Relaxed structures: Pt5InGe

In Pt5InGe, one Pt atom in 20 (12-fold site) was replaced by Cu, Ag or Ir. All runs used one cell of 28 atoms, in which the atoms and the lattice relaxed.

Cu substituting for Pt (12-fold site) in Pt5InGe (P4/mmm), 1 in 20, relaxed in r2SCAN:
{"group": "I4/mmm", "cell": {"a": 8.002, "c": 14.204}, "sites": [["Cu", "2a", 0, 0, 0], ["Ge", "4d", 0, 0.5, 0.25], ["Ge", "4e", 0, 0, 0.2483], ["In", "8h", 0.2492, 0.2492, 0.5], ["Pt", "2b", 0, 0, 0.5], ["Pt", "4c", 0, 0.5, 0], ["Pt", "16n", 0, 0.2485, 0.1399], ["Pt", "16n", 0, 0.2503, 0.3558]]}

Cu substituting for Pt (12-fold site) in Pt5InGe (P4/mmm), 1 in 20, relaxed in PBEsol:
{"group": "I4/mmm", "cell": {"a": 7.965, "c": 14.134}, "sites": [["Cu", "2a", 0, 0, 0], ["Ge", "4d", 0, 0.5, 0.25], ["Ge", "4e", 0, 0, 0.2485], ["In", "8h", 0.2497, 0.2497, 0.5], ["Pt", "2b", 0, 0, 0.5], ["Pt", "4c", 0, 0.5, 0], ["Pt", "16n", 0, 0.2487, 0.14], ["Pt", "16n", 0, 0.2502, 0.3563]]}

Cu substituting for Pt (12-fold site) in Pt5InGe (P4/mmm), 1 in 20, relaxed in HSE06:
{"group": "I4/mmm", "cell": {"a": 7.988, "c": 14.185}, "sites": [["Cu", "2a", 0, 0, 0], ["Ge", "4d", 0, 0.5, 0.25], ["Ge", "4e", 0, 0, 0.2483], ["In", "8h", 0.2488, 0.2488, 0.5], ["Pt", "2b", 0, 0, 0.5], ["Pt", "4c", 0, 0.5, 0], ["Pt", "16n", 0, 0.2488, 0.1406], ["Pt", "16n", 0, 0.2502, 0.3554]]}

Ag substituting for Pt (12-fold site) in Pt5InGe (P4/mmm), 1 in 20, relaxed in r2SCAN:
{"group": "I4/mmm", "cell": {"a": 8.02, "c": 14.274}, "sites": [["Ag", "2a", 0, 0, 0], ["Ge", "4d", 0, 0.5, 0.25], ["Ge", "4e", 0, 0, 0.2479], ["In", "8h", 0.2466, 0.2466, 0.5], ["Pt", "2b", 0, 0, 0.5], ["Pt", "4c", 0, 0.5, 0], ["Pt", "16n", 0, 0.2495, 0.3558], ["Pt", "16n", 0, 0.2514, 0.1423]]}

Ag substituting for Pt (12-fold site) in Pt5InGe (P4/mmm), 1 in 20, relaxed in PBEsol:
{"group": "I4/mmm", "cell": {"a": 7.984, "c": 14.194}, "sites": [["Ag", "2a", 0, 0, 0], ["Ge", "4d", 0, 0.5, 0.25], ["Ge", "4e", 0, 0, 0.2482], ["In", "8h", 0.2472, 0.2472, 0.5], ["Pt", "2b", 0, 0, 0.5], ["Pt", "4c", 0, 0.5, 0], ["Pt", "16n", 0, 0.2494, 0.3562], ["Pt", "16n", 0, 0.2514, 0.1422]]}

Ag substituting for Pt (12-fold site) in Pt5InGe (P4/mmm), 1 in 20, relaxed in HSE06:
{"group": "I4/mmm", "cell": {"a": 8.005, "c": 14.253}, "sites": [["Ag", "2a", 0, 0, 0], ["Ge", "4d", 0, 0.5, 0.25], ["Ge", "4e", 0, 0, 0.2481], ["In", "8h", 0.2462, 0.2462, 0.5], ["Pt", "2b", 0, 0, 0.5], ["Pt", "4c", 0, 0.5, 0], ["Pt", "16n", 0, 0.2495, 0.3553], ["Pt", "16n", 0, 0.2513, 0.1428]]}

Ir substituting for Pt (12-fold site) in Pt5InGe (P4/mmm), 1 in 20, relaxed in r2SCAN:
{"group": "I4/mmm", "cell": {"a": 7.968, "c": 14.392}, "sites": [["Ge", "4d", 0, 0.5, 0.25], ["Ge", "4e", 0, 0, 0.2502], ["In", "8h", 0.2495, 0.2495, 0], ["Ir", "2a", 0, 0, 0], ["Pt", "2b", 0, 0, 0.5], ["Pt", "4c", 0, 0.5, 0], ["Pt", "16n", 0, 0.2488, 0.1423], ["Pt", "16n", 0, 0.2504, 0.3563]]}

Ir substituting for Pt (12-fold site) in Pt5InGe (P4/mmm), 1 in 20, relaxed in PBEsol:
{"group": "I4/mmm", "cell": {"a": 7.94, "c": 14.289}, "sites": [["Ge", "4d", 0, 0.5, 0.25], ["Ge", "4e", 0, 0, 0.2504], ["In", "8h", 0.2496, 0.2496, 0], ["Ir", "2a", 0, 0, 0], ["Pt", "2b", 0, 0, 0.5], ["Pt", "4c", 0, 0.5, 0], ["Pt", "16n", 0, 0.2487, 0.1422], ["Pt", "16n", 0, 0.2505, 0.3567]]}

Ir substituting for Pt (12-fold site) in Pt5InGe (P4/mmm), 1 in 20, relaxed in HSE06:
{"group": "I4/mmm", "cell": {"a": 7.948, "c": 14.374}, "sites": [["Ge", "4d", 0, 0.5, 0.25], ["Ge", "4e", 0, 0, 0.2495], ["In", "8h", 0.2496, 0.2496, 0], ["Ir", "2a", 0, 0, 0], ["Pt", "2b", 0, 0, 0.5], ["Pt", "4c", 0, 0.5, 0], ["Pt", "16n", 0, 0.2492, 0.1424], ["Pt", "16n", 0, 0.25, 0.3556]]}
